Relaxed point defects in YPtZn2 (Pmmn)

Each is one defect in a periodic cell, named by the atoms that it adds and removes. Nearby atoms may have rearranged, and its site needn't be the most stable one. Unless it was free, the lattice is the bulk crystal's, which may come from another functional.

One interstitial O atom (OPt4Y4Zn8), relaxed in r2SCAN with the lattice free:
17
Lattice="5.7877 4.3066 0.0334 -5.7876 4.3066 -0.0333 0.0383 -4.3066 6.0811" pbc="T T T"
Zn -4.344 4.158 0.758
Zn 1.444 4.218 0.791
Zn -1.37 4.177 0.87
Zn 4.418 4.2 0.903
Pt -0.044 6.341 1.288
Pt 0.053 2.035 1.516
Y 2.87 2.035 2.612
Y -2.899 2.035 2.684
Y 0.082 -0.218 3.598
O -4.98 2.035 3.632
Y 0.082 4.287 3.598
Pt -2.725 -0.176 4.7
Pt 3.062 -0.061 4.734
Zn -1.424 2.035 5.323
Zn 1.547 2.035 5.315
Zn -1.534 -2.272 5.556
Zn 1.754 -2.272 5.557
